Relaxed surfaces of CoTe2 (P-3m1)

Miller indices refer to the conventional cell with roughly a = 3.8 Å, c = 5.3 Å. A slab's termination, or an adsorbate's site, needn't be the most stable one. Unless it was free, the lattice is the bulk crystal's, which may come from another functional.

A (0001) slab (2 Co and 4 Te atoms), relaxed in RPBE:
6
Lattice="3.7478 0 0 -1.8739 3.2457 0 0 0 22.4887" pbc="T T F"
Te 1.874 1.082 6.903
Co 0 0 8.309
Te 0 2.164 9.661
Te 1.874 1.082 12.828
Co 0 0 14.179
Te 0 2.164 15.586

A (0001) slab (6 Co and 12 Te atoms), relaxed in RPBE with the first 9 atoms held:
18
Lattice="0 6.4914 0 -5.6218 3.2457 0 0 0 22.4887" pbc="T T F"
Te -1.874 1.082 5.653
Te -3.748 4.328 5.653
Te 0 4.328 5.653
Co 0 0 7.059
Co -1.874 3.246 7.059
Co -3.748 6.491 7.059
Te -3.748 2.164 8.411
Te 0 2.164 8.411
Te -1.874 5.41 8.411
Te -3.754 4.324 11.577
Te -0.007 4.324 11.578
Te -1.881 7.569 11.578
Co -1.881 3.242 12.938
Co -3.755 6.487 12.938
Co -0.004 6.489 12.938
Te -0.006 2.16 14.337
Te -1.88 5.406 14.335
Te -3.754 8.652 14.337

A (0001) slab with CH3 added as an adsorbate (1 C, 6 Co, 3 H and 12 Te atoms), relaxed in RPBE with the first 9 atoms held:
22
Lattice="0 6.4914 0 -5.6218 3.2457 0 0 0 22.4887" pbc="T T F"
Te -1.874 1.082 5.653
Te -3.748 4.328 5.653
Te 0 4.328 5.653
Co 0 0 7.059
Co -1.874 3.246 7.059
Co -3.748 6.491 7.059
Te -3.748 2.164 8.411
Te 0 2.164 8.411
Te -1.874 5.41 8.411
Te -1.875 1.088 11.575
Te -3.754 4.329 11.575
Te 0 4.327 11.575
Co -1.88 3.196 12.966
Co -5.577 3.271 12.967
Co -3.793 6.523 12.966
Te -1.876 5.411 14.18
Te -3.75 2.166 14.368
Te -0.002 2.166 14.358
C -1.877 5.414 16.398
H -1.245 4.579 16.719
H -2.914 5.281 16.725
H -1.472 6.376 16.731
